Relaxed surfaces of BaIn2O4 (Pnma)

Miller indices refer to the conventional cell with roughly a = 10.1 Å, b = 3.3 Å, c = 11.8 Å. A slab's termination, or an adsorbate's site, needn't be the most stable one. Unless it was free, the lattice is the bulk crystal's, which may come from another functional.

A (410) slab (24 Ba, 48 In and 96 O atoms), relaxed in r2SCAN:
168
Lattice="11.7612 0 0 0 16.7442 0 0 0 27.2494" pbc="T T F"
Ba 0.359 3.634 7.524
Ba 5.521 12.006 7.524
O 11.575 5.935 7.874
O 6.067 14.307 7.874
O 2.731 8.013 8.049
O 3.15 16.385 8.049
O 0.62 1.247 8.501
O 9.84 3.112 8.489
O 5.261 9.619 8.501
O 7.802 11.484 8.489
O 6.871 7.321 8.587
O 10.771 15.693 8.587
In 4.306 1.141 8.729
Ba 7.343 4.627 8.74
In 4.721 7.495 8.729
In 1.575 9.513 8.729
Ba 10.299 12.999 8.74
In 1.16 15.867 8.729
In 10.247 1.041 8.778
O 4.291 5.401 8.846
In 7.395 9.413 8.778
O 1.59 13.774 8.846
O 5.79 2.604 9.021
In 10.548 7.161 9.031
O 0.09 10.976 9.021
In 7.094 15.533 9.031
O 8.288 0.428 9.344
O 9.354 8.8 9.344
Ba 1.919 6.064 9.726
Ba 3.961 14.436 9.726
O 0.306 8.312 10.001
O 5.574 16.684 10.001
O 3.17 2.25 10.07
O 2.711 10.622 10.07
O 0.668 3.834 10.373
In 4.538 3.906 10.415
O 5.213 12.206 10.373
In 1.343 12.278 10.415
O 9.784 5.863 10.515
O 7.858 14.235 10.515
In 1.159 1.714 10.634
In 10.276 3.731 10.586
In 4.722 10.086 10.634
In 7.366 12.103 10.586
In 6.999 1.505 10.737
In 10.643 9.877 10.737
O 10.759 1.532 10.815
O 4.223 7.913 10.825
O 6.883 9.904 10.815
O 1.657 16.285 10.825
O 6.084 5.297 11.148
O 11.558 13.669 11.148
O 8.274 3.172 11.207
Ba 7.63 7.333 11.191
O 9.368 11.544 11.207
Ba 10.012 15.705 11.191
O 5.582 2.606 11.948
O 3.255 4.848 11.902
O 0.299 10.978 11.948
O 2.625 13.22 11.902
Ba 3.967 0.42 12.073
Ba 1.913 8.792 12.073
In 4.637 6.479 12.449
In 1.244 14.851 12.449
O 7.606 0.16 12.463
O 0.843 6.41 12.483
O 10.036 8.532 12.463
O 5.038 14.782 12.483
In 1.206 4.268 12.605
In 10.456 6.388 12.607
In 4.675 12.64 12.605
In 7.186 14.76 12.607
In 7.046 4.107 12.74
O 10.807 4.193 12.699
In 10.596 12.479 12.74
O 6.835 12.565 12.699
O 1.666 2.126 12.784
O 4.215 10.498 12.784
Ba 9.872 1.703 13.23
Ba 7.77 10.075 13.23
O 8.408 5.778 13.321
O 6.117 7.973 13.272
O 9.234 14.15 13.321
O 11.525 16.345 13.272
O 3.353 7.449 13.928
O 2.528 15.821 13.928
Ba 3.991 3.153 14.019
O 5.644 5.254 13.977
Ba 1.889 11.525 14.019
O 0.236 13.626 13.977
In 1.165 0.748 14.509
O 7.547 2.729 14.465
In 4.715 9.12 14.509
O 10.095 11.101 14.465
In 7.086 0.587 14.645
O 4.926 0.662 14.551
In 1.305 6.839 14.643
O 0.954 9.034 14.551
In 10.555 8.959 14.645
In 4.575 15.211 14.643
O 1.726 4.695 14.787
In 7.124 6.749 14.8
O 10.918 6.817 14.766
O 4.155 13.067 14.787
In 10.517 15.121 14.8
O 6.723 15.189 14.766
Ba 9.848 4.435 15.177
Ba 7.794 12.807 15.177
O 9.136 0.008 15.347
O 11.462 2.249 15.301
O 8.506 8.38 15.347
O 6.179 10.621 15.301
O 2.393 1.683 16.042
O 3.487 10.055 16.042
Ba 4.131 5.894 16.058
O 5.677 7.93 16.102
Ba 1.749 14.266 16.058
O 0.204 16.302 16.102
O 4.878 3.323 16.435
O 7.538 5.314 16.425
O 1.002 11.695 16.435
O 10.104 13.686 16.425
In 1.118 3.35 16.513
In 4.762 11.722 16.513
In 7.04 3.141 16.615
In 10.602 11.513 16.615
In 4.395 1.124 16.663
O 1.977 7.365 16.734
In 1.485 9.496 16.663
O 3.904 15.737 16.734
In 10.419 0.95 16.834
In 7.223 9.322 16.834
O 6.548 1.021 16.877
O 11.093 9.393 16.877
O 9.05 2.605 17.179
O 11.455 4.915 17.249
O 8.592 10.977 17.179
O 6.187 13.287 17.249
Ba 9.842 7.164 17.523
Ba 7.8 15.536 17.523
O 2.407 4.427 17.906
O 3.473 12.799 17.906
O 11.671 2.251 18.228
In 1.213 6.067 18.219
O 5.971 10.623 18.228
In 4.667 14.439 18.219
O 7.47 7.826 18.403
O 10.171 16.198 18.403
Ba 1.462 0.229 18.509
In 10.187 3.714 18.521
In 4.366 3.815 18.472
In 7.04 5.732 18.52
Ba 4.418 8.601 18.509
In 7.455 12.087 18.521
In 1.514 12.187 18.472
In 10.602 14.104 18.52
O 6.501 3.608 18.749
O 4.89 5.906 18.663
O 11.141 11.98 18.749
O 0.99 14.278 18.663
O 3.959 1.743 18.76
O 1.922 10.115 18.76
O 9.03 5.215 19.2
O 8.611 13.587 19.2
O 0.186 7.292 19.375
O 5.695 15.664 19.375
Ba 6.24 1.222 19.726
Ba 11.402 9.594 19.726

A (001) slab (4 Ba, 8 In and 16 O atoms), relaxed in r2SCAN:
28
Lattice="3.3278 0 0 0 10.158 0 0 0 26.7961" pbc="T T F"
O 0.832 5.151 8.098
Ba 0.832 2.752 8.693
O 2.496 8.073 8.893
In 2.496 5.917 9.137
In 0.832 9.299 9.249
O 2.496 0.69 9.307
O 2.496 3.815 10.333
O 0.832 6.245 10.715
O 0.832 9.535 11.337
In 2.496 0.77 11.717
In 0.832 4.312 11.732
O 0.832 2.105 12.236
Ba 2.496 7.574 12.227
O 2.496 4.872 13.054
O 2.496 9.951 13.743
Ba 2.496 2.495 14.57
O 0.832 7.184 14.56
In 2.496 5.849 15.079
In 0.832 9.391 15.064
O 0.832 4.456 15.459
O 0.832 1.166 16.081
O 2.496 8.894 16.463
In 0.832 4.22 17.547
O 2.496 5.769 17.489
In 2.496 0.838 17.659
O 2.496 2.994 17.903
Ba 0.832 7.831 18.103
O 0.832 0.072 18.698

A (110) slab (16 Ba, 32 In and 64 O atoms), relaxed in r2SCAN:
112
Lattice="10.6892 0 0 0 11.7612 0 0 0 29.1724" pbc="T T F"
O 10.012 6.117 7.974
O 0.329 3.232 8.358
O 0.521 11.024 8.431
Ba 7.842 7.168 8.664
In 0.446 1.273 8.761
In 0.862 7.096 8.832
Ba 2.692 4.091 8.866
O 7.579 4.347 9.121
O 2.776 7.644 9.193
In 9.697 4.553 9.531
O 4.247 11.607 9.457
O 9.404 0.776 9.831
O 4.77 2.846 9.769
In 9.65 10.412 9.775
O 7.639 9.717 9.934
O 5.699 6.747 10.035
O 10.422 8.45 9.978
Ba 7.298 1.955 10.149
Ba 2.286 10.116 10.115
In 5.789 4.686 10.251
O 0.825 5.574 10.31
In 5.773 10.531 10.252
O 1.674 1.661 10.527
In 3.857 1.308 11.056
O 3.761 5.04 11.149
O 8.805 6.109 11.071
In 3.798 7.181 11.069
O 9.617 3.282 11.356
O 4.735 9.191 11.489
O 10.484 10.846 11.707
O 5.788 0.234 11.78
In 10.433 1.28 11.773
In 10.613 7.118 11.767
Ba 7.008 7.68 12.145
Ba 1.533 4.009 12.192
O 6.544 4.1 12.176
O 1.993 7.721 12.301
O 3.017 11.598 12.543
In 8.617 4.651 12.747
O 8.666 0.843 12.905
O 3.852 2.57 12.882
In 8.786 10.487 13.035
O 9.55 8.458 13.136
In 4.668 4.613 13.171
O 4.718 6.758 13.162
In 4.808 10.553 13.266
O 10.458 5.694 13.422
O 0.679 1.769 13.702
Ba 6.45 1.815 13.749
Ba 1.27 9.999 13.683
O 6.903 9.981 13.904
O 2.765 5.018 14.244
O 7.757 6.091 14.237
In 2.855 7.193 14.249
In 2.799 1.251 14.267
O 8.664 3.346 14.544
O 3.744 9.226 14.629
O 4.65 0.21 14.936
In 9.553 1.313 14.923
In 9.608 7.131 14.906
O 9.643 10.899 14.928
O 5.505 4.1 15.268
Ba 5.957 7.695 15.423
Ba 0.449 4.119 15.49
O 1.039 7.65 15.471
O 1.949 11.575 15.75
In 7.6 4.672 15.907
O 7.69 0.877 16.01
O 2.857 2.578 16.036
In 7.74 10.493 16.001
In 3.621 4.606 16.137
O 3.741 6.723 16.268
O 8.556 8.45 16.291
In 3.791 10.531 16.425
O 9.39 5.718 16.629
O 10.415 1.84 16.871
Ba 5.399 1.799 17.027
Ba 0.186 9.89 16.981
O 5.864 9.98 16.996
In 1.795 1.237 17.405
O 6.62 6.114 17.392
In 1.975 7.161 17.399
O 1.923 4.966 17.465
O 7.673 3.31 17.684
O 2.791 9.163 17.817
O 8.647 10.921 18.023
O 3.603 0.229 18.101
In 8.61 1.301 18.104
In 8.551 7.188 18.117
O 0.044 7.542 18.645
In 6.635 4.65 18.92
In 6.619 10.567 18.921
O 0.894 11.455 18.862
Ba 5.11 7.836 19.023
O 6.708 0.867 19.138
Ba 10.122 4.235 19.057
O 1.986 2.57 19.195
O 4.769 3.836 19.238
O 3.004 6.656 19.341
In 2.758 4.531 19.398
O 7.638 8.727 19.404
In 2.711 10.434 19.642
O 8.161 5.726 19.715
O 9.632 1.763 19.98
O 4.829 10.227 20.052
In 0.856 1.215 20.34
Ba 9.715 9.972 20.306
In 1.273 7.153 20.411
Ba 4.566 1.288 20.508
O 1.197 5.143 20.742
O 1.389 9.112 20.814
O 2.396 0.236 21.198

A (111) slab (16 Ba, 32 In and 64 O atoms), relaxed in r2SCAN:
112
Lattice="10.6892 0 0 1.036 12.1789 0 0 0 28.0835" pbc="T T F"
O 3.139 10.377 7.991
O 6.301 1.183 8.315
O 6.7 6.714 8.329
O 1.443 7.572 8.397
O 1.004 1.842 8.51
In 1.998 11.997 8.451
Ba 4.924 5.031 8.562
O 7.721 10.344 8.734
Ba 5.315 11.87 8.728
In 8.83 12.121 8.848
In 6.729 8.58 9.025
O 9.725 5.67 9.143
O 10.763 11.413 9.109
Ba 9.623 3.125 9.343
In 2.964 8.687 9.326
O 7.02 3.896 9.434
Ba 10.131 8.762 9.353
In 1.035 6.022 9.77
O 3.918 2.871 9.871
In 7.837 5.786 10.11
O 5.003 9.082 10.08
In 5.972 2.242 10.275
O 3.024 12.151 10.314
O 2.983 6.801 10.523
In 1.994 2.126 10.569
O 7.79 0.916 10.706
O 7.84 7.927 10.697
O 1.113 4.172 10.848
O 1.825 9.521 10.951
O 5.101 0.386 11.258
O 5.944 5.917 11.3
In 1.034 11.515 11.351
O 10.903 7.017 11.491
O 10.775 1.471 11.634
Ba 3.687 4.724 11.94
In 7.929 11.528 11.909
O 8.654 4.833 11.992
In 5.925 7.945 11.955
Ba 4.27 10.827 12.075
O 5.971 3.043 12.344
O 9.921 10.777 12.274
In 2.053 7.827 12.355
In 10.697 5.156 12.693
O 6.854 9.867 12.708
O 2.789 2.113 12.765
Ba 8.565 2.218 12.835
Ba 9.133 8.229 12.956
In 6.803 4.998 13.14
O 4.101 8.207 13.121
In 4.833 1.488 13.284
O 1.955 11.439 13.326
O 1.864 5.99 13.545
In 0.959 1.399 13.697
O 6.675 0.323 13.757
O 6.803 7.086 13.762
O 10.754 3.432 14.01
O 0.971 8.747 14.073
O 4.922 5.093 14.322
O 5.05 11.856 14.326
In 10.766 10.78 14.387
O 9.861 6.189 14.539
O 9.771 0.74 14.757
In 6.892 10.691 14.8
In 4.922 7.181 14.944
O 7.624 3.972 14.963
Ba 2.593 3.95 15.128
Ba 3.16 9.961 15.248
O 8.937 10.066 15.319
O 4.871 2.312 15.375
In 1.028 7.023 15.39
In 9.672 4.352 15.728
O 5.754 9.136 15.74
O 1.804 1.402 15.81
Ba 7.455 1.352 16.009
In 5.801 4.233 16.128
O 3.071 7.346 16.092
Ba 8.038 7.455 16.143
In 3.796 0.651 16.174
O 0.95 10.708 16.45
O 0.823 5.162 16.593
In 10.691 0.664 16.733
O 5.781 6.262 16.784
O 6.625 11.793 16.825
O 9.9 2.658 17.133
O 10.612 8.007 17.236
O 3.886 4.252 17.386
O 3.935 11.263 17.377
In 9.731 10.053 17.515
O 8.742 5.378 17.561
O 8.702 0.028 17.77
In 5.753 9.937 17.809
O 6.722 3.097 18.004
In 3.888 6.393 17.973
O 7.808 9.308 18.212
In 10.69 6.156 18.314
O 4.706 8.283 18.649
Ba 1.594 3.417 18.731
Ba 2.102 9.054 18.741
In 8.761 3.491 18.758
O 2 6.508 18.941
O 0.963 0.766 18.975
In 4.996 3.599 19.058
In 2.895 0.058 19.236
O 4.004 1.835 19.349
Ba 6.411 0.309 19.355
Ba 6.801 7.148 19.522
In 9.728 0.182 19.633
O 10.722 10.337 19.574
O 10.283 4.607 19.686
O 5.025 5.465 19.754
O 5.424 10.996 19.769
O 8.586 1.802 20.093

A (100) slab (16 Ba, 32 In and 64 O atoms), relaxed in r2SCAN:
112
Lattice="6.6555 0 0 0 11.7612 0 0 0 36.2154" pbc="T T F"
Ba 5.802 10.801 7.891
Ba 0.878 3.912 8.113
O 5.888 1.554 8.429
O 2.395 1.938 8.544
O 2.429 5.807 9.215
O 5.884 5.78 9.242
In 4.119 1.487 9.699
O 0.787 10.84 9.684
O 4.215 10.983 9.668
In 4.161 7.014 9.772
In 0.862 1.251 9.857
In 0.823 7.141 9.865
O 5.782 8.447 10.095
O 2.533 8.369 10.277
O 0.82 3.384 10.696
O 4.16 3.332 10.845
In 2.531 10.434 10.945
O 2.5 0.812 11.243
In 5.817 10.492 11.186
O 5.856 0.883 11.269
In 2.503 4.605 11.302
In 5.81 4.602 11.305
O 4.159 6.041 11.663
O 0.829 6.052 11.703
O 0.826 9.901 12.53
O 4.161 9.935 12.526
Ba 2.499 7.717 13.007
Ba 5.815 7.676 13.019
Ba 4.162 1.719 13.06
Ba 0.847 1.758 13.105
O 2.488 4.076 13.47
O 5.829 4.076 13.477
O 2.493 0.146 14.42
O 5.83 0.147 14.406
In 0.833 10.485 14.733
In 4.159 10.494 14.744
O 0.828 6.746 14.846
O 4.161 6.732 14.842
In 0.831 4.58 14.857
In 4.158 4.562 14.853
O 2.499 9.181 15.342
O 5.819 9.179 15.336
O 0.832 2.536 15.794
O 4.16 2.532 15.789
O 2.495 4.983 16.297
O 5.823 4.983 16.301
In 2.496 7.14 16.284
In 5.821 7.139 16.292
In 2.496 1.224 16.375
In 5.825 1.225 16.372
O 0.83 11.553 16.724
O 4.163 11.555 16.725
O 0.832 7.656 17.667
O 4.158 7.656 17.666
Ba 2.496 9.957 18.053
Ba 5.825 9.959 18.054
Ba 0.832 4.077 18.162
Ba 4.158 4.078 18.161
O 2.496 1.775 18.548
O 5.825 1.775 18.549
O 2.498 5.672 19.492
O 5.82 5.675 19.49
In 0.832 7.104 19.84
In 4.158 7.105 19.844
In 0.832 1.26 19.931
In 4.162 1.258 19.923
O 0.833 10.864 19.919
O 4.161 10.863 19.914
O 2.496 8.416 20.422
O 5.823 8.412 20.427
O 0.829 3.301 20.873
O 4.164 3.298 20.879
O 2.5 0.865 21.369
O 5.822 0.852 21.374
In 5.825 10.442 21.363
In 2.497 10.461 21.358
In 2.495 4.605 21.482
In 5.824 4.614 21.471
O 0.835 6.027 21.796
O 4.154 6.027 21.809
O 0.84 9.956 22.745
O 4.154 9.957 22.739
Ba 2.481 7.638 23.11
Ba 0.829 1.837 23.208
Ba 4.168 1.795 23.197
Ba 5.821 7.6 23.156
O 2.502 4.02 23.686
O 5.822 4.055 23.69
O 2.499 0.171 24.512
O 5.824 0.161 24.552
O 4.127 6.764 24.946
In 0.825 10.486 24.913
In 4.173 10.483 24.911
In 4.166 4.611 25.029
O 0.828 6.693 24.973
In 0.796 4.553 25.271
O 5.823 9.213 25.371
O 2.508 9.265 25.519
O 0.794 2.488 25.938
O 4.202 2.566 26.121
In 5.822 1.133 26.444
In 2.504 1.26 26.351
In 2.465 7.132 26.358
O 2.541 4.959 26.531
O 5.768 5.103 26.547
In 5.864 7.367 26.517
O 0.899 11.688 27.001
O 4.099 11.661 26.973
O 0.933 7.819 27.671
O 4.095 7.435 27.786
Ba 2.45 9.793 28.102
Ba 4.181 4.92 28.324
